Relaxed point defects in CuGaBPO6 (Cc)

Each is one defect in a periodic cell, named by the atoms that it adds and removes. Nearby atoms may have rearranged, and its site needn't be the most stable one. Unless it was free, the lattice is the bulk crystal's, which may come from another functional.

Ga in place of one O atom (B6Cu6Ga7O35P6, charge -1), loosely relaxed in r2SCAN:
60
Lattice="1.4902 -8.2428 4.7672 1.4902 8.2428 4.7672 -9.7614 0 4.7897" pbc="T T T"
Cu -0.64 -0.073 1.196
Ga -0.267 2.236 2.819
O -1.882 -1.872 3.38
Cu -1.871 -0.017 3.597
O -1.774 1.81 3.924
B -2.859 2.519 4.518
B 0.95 -5.811 4.579
O -1.929 -4.484 4.686
O 1.265 -4.383 4.806
O -2.494 3.954 4.808
Ga -1.734 -2.683 5.036
O -7.357 -2.354 5.249
O -0.047 -2.442 5.697
O 0.593 -6.498 5.774
O -3.31 1.871 5.774
Cu -3.079 0.035 5.904
P -2.548 5.011 5.922
O -1.227 5.783 5.946
P 1.123 -3.385 5.979
P -6.28 -3.132 5.986
O -2.843 -1.789 6.169
O 1.06 6.335 6.231
O -5.167 -2.145 6.295
B -0.068 5.696 6.897
B -3.879 -2.375 7.007
O -7.207 4.375 7.036
O 0.303 4.271 7.113
O -3.578 -3.817 7.16
O 0.948 -4.109 7.296
O -6.858 -3.764 7.27
O -2.786 4.352 7.284
Ga -6.656 -5.598 7.42
Ga -2.764 2.521 7.406
O -0.964 2.143 7.599
O -4.864 -5.903 7.778
P 0.057 3.139 8.136
P -7.114 3.184 8.066
P -3.774 -4.935 8.208
Ga -7.973 0.824 8.151
O -2.489 -5.739 8.301
O -3.965 -1.711 8.285
O 1.344 2.353 8.319
O -5.553 3.119 8.266
Cu -3.899 0.106 8.503
O -7.644 -6.437 8.692
O -3.627 1.892 8.878
B -4.738 2.704 9.395
O -7.727 3.73 9.42
O -4.134 -4.312 9.562
Ga -7.675 5.535 9.74
Ga -3.917 -2.528 9.928
O -4.149 3.969 9.94
O -2.169 -2.22 10.433
O -5.431 1.981 10.473
Cu -5.433 0.111 10.601
O -7.397 -2.484 10.757
O -5.166 -1.71 10.956
B -6.218 -2.49 11.641
O -6.536 -1.848 12.915
Cu -6.364 -0.013 13.121

Ga in place of one O atom (B6Cu6Ga7O35P6, charge -3), loosely relaxed in r2SCAN:
60
Lattice="1.4902 -8.2428 4.7672 1.4902 8.2428 4.7672 -9.7614 0 4.7897" pbc="T T T"
Cu 0.491 -0.148 1.672
Ga -0.207 2.014 2.737
O -1.759 -1.866 3.427
Cu -1.73 -0.001 3.661
O -1.746 1.849 3.961
B -2.836 2.548 4.529
B 0.913 -5.76 4.629
O -1.929 -4.469 4.67
O 1.153 -4.27 4.805
O -2.495 4.004 4.835
Ga -1.681 -2.692 5.083
O 0.491 -6.417 5.766
O -3.312 1.906 5.78
Cu -3.084 0.058 5.892
P -6.264 -3.17 5.958
O -0.128 -2.521 6.038
P -2.592 5.05 5.963
O -1.301 5.873 6.031
P 1.13 -3.413 6.085
O -2.849 -1.771 6.142
O 1.052 6.312 6.204
O -5.158 -2.164 6.254
B -0.051 5.725 6.898
B -3.877 -2.371 6.985
O -7.06 4.571 7.001
O -3.54 -3.81 7.128
O 0.204 4.261 7.064
O 1.189 -4.242 7.346
O -6.833 -3.758 7.26
O -2.813 4.356 7.312
Ga -6.687 -5.627 7.388
Ga -2.806 2.521 7.438
O -1.002 2.138 7.637
Ga -7.603 0.8 7.686
O -4.857 -5.873 7.758
P -7.117 3.274 7.955
P 0.041 3.147 8.117
P -3.77 -4.91 8.194
O -2.477 -5.707 8.313
O -3.97 -1.728 8.257
O 1.353 2.408 8.269
O -5.576 3.154 8.273
Cu -4.147 0.112 8.393
O -7.623 -6.311 8.776
O -3.701 1.853 8.859
O -7.804 3.797 9.278
B -4.79 2.685 9.42
O -4.138 -4.262 9.527
Cu -6.368 0.106 9.554
Ga -7.68 5.587 9.676
O -4.102 3.926 9.944
O -5.835 5.795 9.93
Ga -4.042 -2.466 9.962
O -2.256 -2.224 10.481
O -5.481 1.989 10.467
O -7.458 -2.429 10.799
O -5.317 -1.487 10.794
B -6.207 -2.317 11.601
O -6.501 -1.715 12.894
Cu -6.233 0.061 13.417

Ga in place of one O atom (B6Cu6Ga7O35P6, charge -2, atomic moments summing to 0.5 μB), loosely relaxed in r2SCAN:
60
Lattice="1.4902 -8.2428 4.7672 1.4902 8.2428 4.7672 -9.7614 0 4.7897" pbc="T T T"
Cu 0.353 -0.159 1.984
Ga -0.343 2.033 2.608
O -1.775 -1.857 3.43
Cu -1.739 0.003 3.676
O -1.715 1.861 3.946
B -2.812 2.576 4.52
B 0.9 -5.765 4.553
O -1.911 -4.49 4.619
O 1.21 -4.296 4.775
O -2.448 4.019 4.832
Ga -1.715 -2.717 5.071
O -7.38 -2.389 5.267
O 0.405 -6.422 5.666
O -3.287 1.917 5.759
Cu -3.092 0.066 5.872
P -2.566 5.076 5.95
P 1.129 -3.438 6.049
P -6.296 -3.161 5.995
O -0.144 -2.578 6.005
O -1.284 5.914 6.015
O -2.886 -1.771 6.104
O 1.066 6.366 6.222
O -5.197 -2.154 6.305
B -0.059 5.76 6.895
B -3.89 -2.357 6.983
O 0.217 4.303 7.024
O -7.145 4.498 7.022
O -3.556 -3.796 7.125
O 1.189 -4.284 7.31
O -6.838 -3.806 7.281
O -2.789 4.381 7.299
Ga -6.646 -5.663 7.392
Ga -2.765 2.547 7.407
O -0.963 2.149 7.56
O -4.823 -5.888 7.773
Ga -7.645 0.783 7.942
P -7.15 3.259 8.018
P 0.065 3.164 8.052
P -3.751 -4.9 8.193
O 1.4 2.453 8.167
O -2.438 -5.668 8.294
O -3.936 -1.696 8.258
O -5.606 3.121 8.272
Cu -4.016 0.134 8.429
O -7.621 -6.372 8.757
O -3.661 1.9 8.84
O -7.811 3.776 9.35
B -4.772 2.698 9.406
O -4.121 -4.258 9.531
Cu -6.251 0.091 9.698
Ga -7.703 5.567 9.708
Ga -4.005 -2.461 9.945
O -4.153 3.97 9.921
O -2.231 -2.204 10.461
O -5.424 1.959 10.46
O -7.477 -2.433 10.811
O -5.305 -1.556 10.818
B -6.227 -2.369 11.611
O -6.502 -1.751 12.91
Cu -6.329 0.05 13.263

Ga in place of one Cu atom (B6Cu5Ga7O36P6, charge +2), loosely relaxed in r2SCAN:
60
Lattice="1.4902 -8.2428 4.7672 1.4902 8.2428 4.7672 -9.7614 0 4.7897" pbc="T T T"
Ga -0.849 -0.031 0.991
O -0.449 -1.784 1.505
Ga -0.507 2.643 2.724
O -1.954 -1.79 3.39
Cu -1.853 0.021 3.523
O -3.851 2.435 3.594
O -1.607 1.796 3.885
B 1.018 -5.724 4.521
B -2.743 2.494 4.559
O -1.795 -4.369 4.806
O 1.458 -4.367 4.803
O -2.3 3.891 4.8
Ga -1.641 -2.564 5.074
O 0.162 -2.24 5.319
O -7.359 -2.234 5.422
O 0.656 -6.436 5.808
P 1.219 -3.211 5.812
O -3.083 1.812 5.798
P -2.519 5.02 5.835
P -6.281 -3.224 5.863
O -1.21 5.834 5.941
O -4.982 -2.44 5.977
Cu -2.973 -0.009 5.992
O -2.733 -1.809 6.309
B -0.129 5.732 6.939
B -3.869 -2.503 6.955
O -6.68 -3.855 7.21
O -3.483 -3.908 7.207
O 0.8 -3.82 7.163
O -7.215 4.356 7.22
O -2.867 4.404 7.195
O 0.287 4.359 7.182
Ga -6.502 -5.66 7.459
Ga -2.775 2.587 7.455
O -8.492 2.234 7.738
O -4.746 -6.018 7.835
O -0.988 2.246 7.793
O -4.235 -1.818 8.195
P -7.421 3.202 8.228
P 0.071 3.234 8.233
P -3.669 -5.025 8.257
Cu -4.097 0.004 8.374
O -6.126 2.419 8.359
O 1.377 2.441 8.363
O -7.641 -6.473 8.676
O -3.868 1.809 8.694
B -5.001 2.491 9.333
O -4.037 -4.394 9.609
O -7.851 3.817 9.58
O -4.618 3.897 9.581
Ga -3.895 -2.58 9.848
Ga -7.607 5.602 9.833
O -2.105 -2.246 10.166
O -5.377 1.81 10.581
O -7.239 -2.43 10.738
Cu -5.221 -0.005 10.749
O -4.99 -1.797 11.099
B -6.125 -2.496 11.705
O -6.517 -1.819 12.973
Cu -6.416 -0.012 13.109

Ga in place of one Cu atom (B6Cu5Ga7O36P6, charge +1, atomic moments summing to 0.9 μB), loosely relaxed in r2SCAN:
60
Lattice="1.4902 -8.2428 4.7672 1.4902 8.2428 4.7672 -9.7614 0 4.7897" pbc="T T T"
O -0.48 -1.765 1.516
Ga -0.49 2.574 2.682
O -1.972 -1.818 3.401
Cu -1.891 0.006 3.534
O -3.858 2.429 3.591
O -1.615 1.794 3.879
B -2.732 2.488 4.549
B 1.035 -5.736 4.554
O -1.781 -4.373 4.814
O 1.456 -4.345 4.79
O -2.318 3.895 4.794
Ga -1.63 -2.564 5.071
O -7.338 -2.226 5.412
O 0.162 -2.241 5.37
Ga 0.15 8.164 5.471
O 0.684 -6.436 5.794
P 1.233 -3.218 5.829
O -3.083 1.814 5.794
P -2.526 5.016 5.835
P -6.269 -3.215 5.858
O -1.214 5.811 5.946
O -4.966 -2.431 5.971
Cu -2.949 -0.01 5.996
O -2.715 -1.815 6.321
B -0.094 5.741 6.941
B -3.856 -2.5 6.954
O -3.478 -3.91 7.204
O 0.846 -3.856 7.173
O -6.66 -3.838 7.209
O -7.211 4.344 7.216
O 0.29 4.342 7.182
O -2.88 4.392 7.191
Ga -2.764 2.577 7.449
Ga -6.511 -5.649 7.46
O -4.747 -6.009 7.831
O -8.479 2.241 7.825
O -0.984 2.238 7.809
O -4.231 -1.821 8.193
P 0.083 3.229 8.239
O -7.992 6.418 8.206
P -3.669 -5.023 8.255
P -7.403 3.222 8.261
Cu -4.081 0.005 8.374
O -6.1 2.438 8.37
O 1.388 2.443 8.367
O -7.627 -6.452 8.668
O -3.847 1.812 8.697
B -4.977 2.499 9.336
O -4.032 -4.392 9.608
O -7.782 3.859 9.611
O -4.583 3.906 9.582
Ga -3.9 -2.577 9.847
Ga -7.624 5.667 9.874
O -2.111 -2.243 10.172
O -5.348 1.819 10.58
O -7.226 -2.431 10.747
Cu -5.199 -0.003 10.761
O -4.976 -1.804 11.108
B -6.115 -2.499 11.726
Cu -6.457 0.003 13.086

Ga in place of one B atom (B5Cu6Ga7O36P6, charge -2), loosely relaxed in r2SCAN:
60
Lattice="1.4902 -8.2428 4.7672 1.4902 8.2428 4.7672 -9.7614 0 4.7897" pbc="T T T"
Cu -0.754 0.124 1.151
O -0.5 -1.687 1.412
Ga -0.693 2.71 2.681
O -2.042 -1.816 3.278
Cu -1.856 0.002 3.569
O -3.916 2.246 3.694
O -1.643 1.801 3.943
B 1.123 -5.641 4.612
O -1.719 -4.428 4.606
B -2.773 2.417 4.638
O -2.462 3.868 4.755
O 1.528 -4.229 4.909
Ga -1.738 -2.615 4.918
O 0.042 -2.201 5.239
O 0.518 -6.276 5.774
O -7.391 -2.08 5.792
O -1.195 5.738 5.812
P -6.327 -3.21 5.905
P 1.122 -3.081 5.851
O -4.923 -2.565 5.916
O -3.03 1.778 5.912
P -2.517 4.954 5.858
Cu -3.001 -0.082 6.13
O -2.703 -1.944 6.291
B -0.083 5.809 6.804
B -3.839 -2.667 6.915
O -7.622 4.363 7.045
O 0.495 4.466 7.068
O -3.404 -4.089 7.162
O 0.618 -3.711 7.168
O -2.69 4.308 7.211
O -6.53 -3.878 7.292
O -0.611 2.237 7.432
Ga -6.539 -5.697 7.498
Ga -2.492 2.452 7.589
O -4.765 -6.132 7.823
O -8.735 2.296 7.89
O -6.301 2.494 7.962
P 0.307 3.278 8.034
O -4.214 -2.045 8.141
P -7.568 3.259 8.132
P -3.686 -5.154 8.247
O 1.669 2.619 8.229
O -7.856 6.486 8.227
Cu -4.544 -0.166 8.276
O -7.464 -6.359 8.955
Ga -4.828 1.956 9.106
O -2.994 2.307 9.274
O -7.81 3.925 9.503
O -4.998 4.089 9.537
O -4.061 -4.481 9.576
Ga -3.917 -2.659 9.823
Ga -7.548 5.706 9.872
O -2.161 -2.316 10.319
Cu -5.296 -0.079 10.747
O -5.683 1.722 10.804
O -7.449 -2.151 10.874
O -5.055 -1.912 11.014
B -6.221 -2.436 11.709
Cu -6.2 0.082 13.234

Ga in place of one B atom (B5Cu6Ga7O36P6, charge -1, atomic moments summing to 0.8 μB), loosely relaxed in r2SCAN:
60
Lattice="1.4902 -8.2428 4.7672 1.4902 8.2428 4.7672 -9.7614 0 4.7897" pbc="T T T"
Cu -0.779 0.113 1.161
O -0.516 -1.698 1.411
Ga -0.682 2.706 2.688
O -2.048 -1.825 3.282
Cu -1.875 0.003 3.541
O -3.945 2.312 3.601
O -1.676 1.814 3.916
O -1.804 -4.458 4.566
B -2.825 2.435 4.562
B 1.098 -5.665 4.659
O -2.506 3.879 4.762
O 1.538 -4.267 4.946
Ga -1.735 -2.643 4.906
O 0.041 -2.247 5.23
O -7.38 -2.185 5.648
O 0.471 -6.288 5.803
O -3.126 1.763 5.811
O -1.213 5.707 5.836
P 1.126 -3.102 5.863
P -2.54 4.946 5.88
P -6.276 -3.206 5.959
O -4.964 -2.411 6.036
Cu -2.966 -0.081 5.988
O -2.689 -1.907 6.257
B -0.091 5.799 6.815
B -3.812 -2.559 6.951
O -7.545 4.367 7.042
O -3.453 -4 7.149
O 0.507 4.456 7.068
O 0.63 -3.713 7.193
O -2.691 4.266 7.238
O -6.56 -3.821 7.348
O -0.591 2.214 7.378
Ga -2.44 2.438 7.402
Ga -6.602 -5.645 7.608
O -4.796 -6.062 7.735
O -8.705 2.31 7.868
O -6.25 2.47 7.953
P 0.306 3.261 8.021
P -7.531 3.254 8.109
P -3.724 -5.095 8.204
O -4.072 -1.902 8.205
O -7.908 6.476 8.221
O 1.661 2.615 8.261
Cu -3.914 -0.04 8.531
O -3.18 1.722 8.855
O -7.482 -6.391 9.034
Ga -5.004 2.086 9.293
O -4.117 -4.453 9.543
O -7.697 3.895 9.499
O -4.676 3.968 9.663
Ga -3.936 -2.646 9.863
Ga -7.594 5.697 9.858
O -2.193 -2.325 10.412
Cu -5.352 -0.022 10.722
O -7.444 -2.175 10.861
O -5.855 1.787 10.939
O -5.074 -1.865 11.024
B -6.226 -2.423 11.705
Cu -6.243 0.067 13.257

Ga in place of one P atom (B6Cu6Ga7O36P5, charge -4), loosely relaxed in r2SCAN:
60
Lattice="1.4902 -8.2428 4.7672 1.4902 8.2428 4.7672 -9.7614 0 4.7897" pbc="T T T"
Cu -0.466 -0.132 1.283
O -0.326 -1.948 1.61
Ga -0.554 2.617 2.665
O -2.017 -1.911 3.332
Cu -1.946 -0.057 3.494
O -1.861 1.788 3.704
O 0.967 1.993 3.656
B 1.1 -6.004 4.453
B -2.87 2.516 4.471
O -2.377 3.898 4.713
O -1.771 -4.34 4.896
Ga -1.395 -2.504 5.043
O 0.307 -1.997 5.012
O -7.347 -2.039 5.303
Ga 1.546 -3.215 5.568
P -6.288 -3.073 5.706
O -4.93 -2.376 5.721
P -2.463 5.061 5.736
O 0.967 -6.563 5.805
O -3.099 1.839 5.765
O -1.019 5.603 5.84
Cu -2.914 -0.009 5.991
O -2.646 -1.845 6.209
B -3.854 -2.437 6.847
B -0.024 5.636 6.935
O 0.683 -3.934 7.018
O -3.655 -3.896 7.111
O -6.671 -3.603 7.078
O -2.865 4.461 7.101
O -6.009 5.545 7.094
O -7.699 3.803 7.268
O 0.363 4.214 7.278
Ga -2.871 2.659 7.404
Ga -6.775 -5.366 7.705
O -1.128 2.289 7.928
O -4.242 -1.728 7.983
O -8.16 6.099 8.083
O -5.036 -5.604 8.338
Cu -4.089 0.067 8.339
O -7.784 -6.801 8.401
O -2.614 -5.716 8.432
P -3.798 -4.712 8.419
P 0.043 3.168 8.368
O 1.204 2.203 8.549
P -7.615 2.974 8.529
O -6.29 2.204 8.64
O -3.954 1.943 8.655
O -8.06 -4.693 9.131
B -5.04 2.569 9.443
O -4.786 4.032 9.428
O -3.778 -3.862 9.643
O -7.729 3.819 9.81
Ga -7.607 5.66 9.755
O -1.879 -2.057 10.111
Ga -3.937 -1.941 10.226
O -6.516 -2.608 10.493
Cu -4.653 0.183 10.71
O -5.143 2.057 10.763
B -5.874 -2.874 11.733
Cu -6.396 -0.332 12.839

Ga in place of one P atom (B6Cu6Ga7O36P5, charge -2), loosely relaxed in r2SCAN:
60
Lattice="1.4902 -8.2428 4.7672 1.4902 8.2428 4.7672 -9.7614 0 4.7897" pbc="T T T"
Cu -0.649 -0.073 1.229
O -0.455 -1.897 1.547
Ga -0.558 2.702 2.6
O -2.058 -1.852 3.375
Cu -1.86 -0.013 3.536
O -3.988 2.394 3.632
O -1.677 1.818 3.81
B 1.011 -5.933 4.466
B -2.77 2.471 4.514
O -2.387 3.886 4.742
O -1.726 -4.296 4.895
O 0.273 -1.926 5.021
Ga -1.421 -2.459 5.073
O -7.342 -2.202 5.289
Ga 1.492 -3.161 5.559
O 0.698 -6.494 5.778
P -6.279 -3.187 5.777
O -3.064 1.802 5.796
P -2.558 5.038 5.752
O -4.945 -2.434 5.876
O -1.216 5.745 5.91
Cu -2.898 -0.04 6.002
O -2.68 -1.867 6.32
B -3.851 -2.517 6.914
B -0.136 5.7 6.946
O 0.768 -3.808 7.112
O -6.677 -3.723 7.142
O -3.03 4.441 7.095
O -3.587 -3.947 7.22
O 0.211 4.279 7.212
Ga -2.885 2.641 7.439
O -6.9 4.222 7.375
Ga -6.764 -5.473 7.742
O -8.518 2.282 7.824
O -1.158 2.325 7.982
O -4.276 -1.816 8.14
O -8.084 6.169 8.09
O -4.957 -5.859 8.153
P 0.015 3.235 8.336
P -3.752 -4.966 8.372
Cu -4.112 0.006 8.374
O 1.224 2.322 8.398
P -7.381 3.139 8.354
O -7.822 -6.781 8.51
O -6.199 2.205 8.634
O -3.889 1.808 8.715
O -8.054 -4.67 9.202
B -4.985 2.436 9.484
O -4.646 3.894 9.537
O -3.889 -4.253 9.714
O -7.787 3.802 9.691
Ga -7.661 5.632 9.806
Ga -3.922 -2.422 9.862
O -2.055 -2.165 10.019
O -6.534 -2.623 10.471
O -5.152 1.861 10.786
Cu -4.904 0.018 11.048
O -4.587 -1.806 11.452
B -5.857 -2.611 11.697
Cu -6.554 -0.276 13.005

B in place of one O atom (B7Cu6Ga6O35P6, charge +1), loosely relaxed in r2SCAN:
60
Lattice="1.4902 -8.2428 4.7672 1.4902 8.2428 4.7672 -9.7614 0 4.7897" pbc="T T T"
Cu -0.674 -0.048 1.196
O -0.41 -1.848 1.535
Ga -0.476 2.512 2.625
O -1.922 -1.849 3.405
Cu -1.779 -0.021 3.585
O -1.634 1.811 3.849
B -2.813 2.397 4.403
B 0.962 -5.812 4.509
O 1.351 -4.391 4.738
O -1.814 -4.441 4.769
B -3.159 4.002 4.799
Ga -1.613 -2.633 5.036
O -7.348 -2.215 5.235
O 0.156 -2.271 5.41
O -3.175 1.775 5.708
O 0.619 -6.472 5.756
P 1.21 -3.291 5.812
P -6.303 -3.185 5.755
O -5.005 -2.382 5.906
Cu -2.953 -0.059 5.936
O -1.194 5.838 5.972
P -2.612 5.295 6.05
O -2.712 -1.888 6.288
B -3.891 -2.518 6.841
B -0.042 5.731 6.943
O -3.603 -4.019 6.987
O -6.755 -3.766 7.105
O 0.818 -3.915 7.167
O -7.149 4.277 7.201
O 0.3 4.313 7.159
O -2.853 4.449 7.32
Ga -2.782 2.572 7.365
Ga -6.609 -5.541 7.519
O -1.014 2.228 7.69
O -8.471 2.201 7.811
O -2.519 -6.084 8.12
P -3.598 -5.023 8.123
O -4.24 -1.881 8.127
P 0.064 3.183 8.183
Cu -4.122 -0.011 8.294
O 1.337 2.358 8.31
P -7.399 3.18 8.272
O -4.955 -5.559 8.431
O -6.12 2.367 8.46
O -7.668 -6.472 8.649
O -3.847 1.801 8.624
B -4.928 2.492 9.346
O -3.066 -4.052 9.374
O -4.556 3.91 9.525
O -7.805 3.839 9.595
Ga -7.657 5.659 9.786
Ga -3.748 -2.203 9.861
O -5.14 1.846 10.645
O -7.208 -2.575 10.679
O -2.14 -1.795 10.684
Cu -5.156 0.006 10.815
O -5.01 -1.834 11.083
B -6.13 -2.572 11.688
O -6.565 -1.884 12.894
Cu -6.402 -0.044 13.089

B in place of one O atom (B7Cu6Ga6O35P6, charge -1), loosely relaxed in r2SCAN:
60
Lattice="1.4902 -8.2428 4.7672 1.4902 8.2428 4.7672 -9.7614 0 4.7897" pbc="T T T"
O -0.345 -1.761 1.54
Cu 0.642 -0.122 2.293
Ga -0.549 2.461 2.534
O -1.951 -1.759 3.335
Cu -1.791 0.064 3.595
O -1.697 1.879 3.906
B 0.891 -5.785 4.531
B -2.8 2.541 4.523
O -1.852 -4.382 4.644
O 1.408 -4.355 4.738
O -2.44 3.983 4.783
Ga -1.69 -2.578 4.975
O -7.415 -2.409 5.309
O 0.095 -2.256 5.303
O 0.333 -6.36 5.651
P 1.141 -3.267 5.796
O -3.203 1.878 5.775
P -6.297 -3.242 5.908
Cu -3.007 0.026 5.93
P -2.5 5.085 5.852
O -1.186 5.875 5.872
O -5.11 -2.305 6.105
O -2.794 -1.818 6.214
B -3.893 -2.456 6.95
B -0.049 5.851 6.865
O -3.577 -3.889 7.149
O 0.685 -3.887 7.11
O -7.343 4.209 7.092
O 0.291 4.405 7.056
O -6.747 -3.876 7.233
O -2.795 4.443 7.221
Ga -2.747 2.605 7.405
Ga -6.632 -5.708 7.485
O -0.947 2.255 7.587
B -8.485 1.605 7.651
O -4.829 -5.976 7.84
O 1.417 2.519 8.144
P -7.335 3.06 8.148
P 0.095 3.259 8.069
P -3.744 -4.986 8.226
O -4.129 -1.783 8.219
O -8.046 6.306 8.185
O -2.44 -5.76 8.317
O -5.848 2.653 8.306
Cu -3.957 0.036 8.425
O -7.678 -6.51 8.735
O -3.694 1.832 8.764
B -4.839 2.526 9.37
O -7.831 3.664 9.498
O -4.08 -4.341 9.578
O -4.344 3.878 9.729
Ga -7.74 5.502 9.815
Ga -3.886 -2.543 9.88
O -2.125 -2.165 10.293
O -5.338 1.811 10.546
O -7.322 -2.456 10.734
Cu -5.259 -0.038 10.781
O -5.053 -1.873 11.094
B -6.209 -2.58 11.691
Cu -6.394 -0.087 13.191

B in place of one O atom (B7Cu6Ga6O35P6, charge -3), loosely relaxed in r2SCAN:
60
Lattice="1.4902 -8.2428 4.7672 1.4902 8.2428 4.7672 -9.7614 0 4.7897" pbc="T T T"
Cu -0.746 0.001 1.135
Ga -0.505 2.578 2.668
O -1.862 -1.806 3.381
Cu -1.749 0.018 3.629
O -1.546 1.831 3.955
B 1.016 -5.761 4.564
B -2.698 2.504 4.58
O -1.742 -4.453 4.688
O 1.421 -4.333 4.843
O -2.349 3.92 4.792
Ga -1.673 -2.659 5.006
O 0.104 -2.251 5.424
O -3.14 1.828 5.742
O 0.542 -6.402 5.785
P 1.196 -3.214 5.877
O -7.532 -2.169 5.851
P -2.593 4.966 5.899
P -6.369 -3.158 6.044
O -5.058 -2.345 5.989
Cu -2.968 0.014 5.982
O -1.263 5.687 6.078
O 0.955 6.424 6.11
O -2.75 -1.831 6.223
B -3.901 -2.435 6.908
B -0.044 5.724 6.907
O -7.195 4.289 7.036
O -3.528 -3.885 7.129
O 0.784 -3.84 7.218
O -3.136 4.339 7.155
O 0.542 4.412 7.183
O -0.856 2.3 7.444
Ga -3.908 2.548 7.379
O -6.492 -3.787 7.457
Ga -6.45 -5.628 7.608
O -8.502 2.196 7.599
O -4.677 -5.994 7.982
Cu -5.213 0.069 8.031
P -7.251 3.035 8.025
O -4.223 -1.721 8.116
B -5.734 1.985 8.1
P 0.137 3.168 8.07
O -2.272 -5.732 8.248
P -3.589 -4.963 8.231
O -7.801 6.358 8.197
O 1.495 2.434 8.285
O -7.545 -6.441 8.836
O -3.391 2.175 9.199
O -7.733 3.711 9.391
B -4.753 2.356 9.485
O -3.864 -4.277 9.571
Ga -3.825 -2.435 9.741
O -4.93 4.063 9.726
Ga -7.624 5.486 9.825
O -2.043 -2.172 10.135
Cu -5.262 0.009 10.689
O -7.288 -2.398 10.805
O -5.275 1.848 10.782
O -4.988 -1.822 10.988
B -6.05 -2.55 11.688
Cu -6.213 -0.028 13.175

B in place of one O atom (B7Cu6Ga6O35P6, charge -2, atomic moments summing to 0.4 μB), loosely relaxed in r2SCAN:
60
Lattice="1.4902 -8.2428 4.7672 1.4902 8.2428 4.7672 -9.7614 0 4.7897" pbc="T T T"
O -0.354 -1.804 1.531
Cu 0.678 -0.167 2.287
Ga -0.423 2.382 2.53
O -1.941 -1.771 3.338
Cu -1.725 0.061 3.594
O -1.691 1.885 3.885
B 0.873 -5.77 4.536
B -2.786 2.536 4.496
O -1.874 -4.375 4.644
O 1.376 -4.332 4.721
O -2.453 3.989 4.773
Ga -1.677 -2.574 4.98
O -7.397 -2.396 5.302
O 0.082 -2.256 5.372
O 0.315 -6.334 5.648
P 1.143 -3.277 5.823
O -3.2 1.88 5.757
P -2.516 5.086 5.844
P -6.288 -3.232 5.904
Cu -2.997 0.029 5.915
O -1.213 5.889 5.877
O -5.099 -2.291 6.101
O -2.785 -1.812 6.222
B -0.053 5.838 6.861
B -3.889 -2.448 6.951
O 0.229 4.378 7.04
O -3.573 -3.882 7.149
O 0.718 -3.929 7.122
O -7.318 4.245 7.134
O -6.735 -3.85 7.241
O -2.807 4.433 7.209
Ga -2.771 2.595 7.398
Ga -6.654 -5.69 7.476
B -8.365 1.566 7.619
O -0.975 2.225 7.618
O -4.842 -5.966 7.818
O 1.388 2.523 8.145
P -7.364 3.007 8.147
P 0.061 3.249 8.072
P -3.751 -4.989 8.217
O -4.131 -1.78 8.222
O -8.038 6.336 8.195
O -2.449 -5.764 8.306
O -5.823 2.693 8.293
Cu -3.98 0.043 8.425
O -7.698 -6.486 8.719
O -3.698 1.834 8.773
B -4.865 2.539 9.356
O -7.805 3.677 9.519
O -4.088 -4.339 9.565
O -4.325 3.881 9.745
Ga -7.728 5.488 9.8
Ga -3.91 -2.545 9.887
O -2.148 -2.166 10.296
O -5.357 1.827 10.542
O -7.322 -2.463 10.752
Cu -5.294 -0.02 10.775
O -5.06 -1.85 11.091
B -6.202 -2.591 11.719
Cu -6.387 -0.068 13.214

B in place of one Cu atom (B7Cu5Ga6O36P6, charge +2), loosely relaxed in r2SCAN:
60
Lattice="1.4902 -8.2428 4.7672 1.4902 8.2428 4.7672 -9.7614 0 4.7897" pbc="T T T"
O -0.074 -1.24 1.333
B -0.303 0.002 1.259
O -0.596 1.226 1.342
Ga -0.492 2.484 2.777
O -2.051 -1.914 3.512
O -3.807 2.424 3.579
Cu -1.967 -0.069 3.714
B 1.052 -5.472 3.984
O -1.609 1.732 3.965
O 1.335 -4.272 4.568
B -2.722 2.453 4.568
O -2.27 3.881 4.783
O -1.765 -4.415 4.956
Ga -1.651 -2.591 5.241
O -7.178 -2.154 5.284
O 0.131 -2.224 5.38
P 1.189 -3.243 5.741
P -6.172 -3.195 5.764
O -3.118 1.814 5.802
P -2.581 4.994 5.79
O -4.84 -2.463 5.884
O -1.264 5.82 6.038
Cu -2.949 -0.012 6.079
O -2.665 -1.805 6.488
O 0.773 -4.042 6.97
B -3.856 -2.515 6.986
O -6.606 -3.802 7.114
O -3.472 -3.933 7.225
O -7.299 4.372 7.227
O -2.935 4.385 7.156
B -0.582 5.517 7.207
Ga -6.361 -5.615 7.334
O 0.036 4.265 7.269
Ga -2.878 2.564 7.449
O -4.687 -6.057 7.857
O -1.137 2.172 8.015
O -8.521 2.301 8.042
O -4.359 -1.878 8.181
P -3.626 -5.045 8.279
Cu -4.206 -0.042 8.34
P -7.44 3.325 8.345
O -7.69 -6.306 8.441
O 1.276 2.402 8.354
O -6.149 2.535 8.39
P -0.077 3.161 8.376
O -3.946 1.763 8.646
B -5.007 2.498 9.299
O -4.507 3.891 9.531
O -3.987 -4.421 9.634
O -7.743 4.061 9.672
Ga -7.453 5.874 9.691
Ga -3.935 -2.591 9.822
O -2.125 -2.259 10.088
O -5.367 1.837 10.54
O -7.26 -2.509 10.661
Cu -5.209 -0.003 10.696
O -5.021 -1.821 11.051
B -6.162 -2.479 11.663
O -6.584 -1.737 12.859
Cu -6.465 0.113 12.877
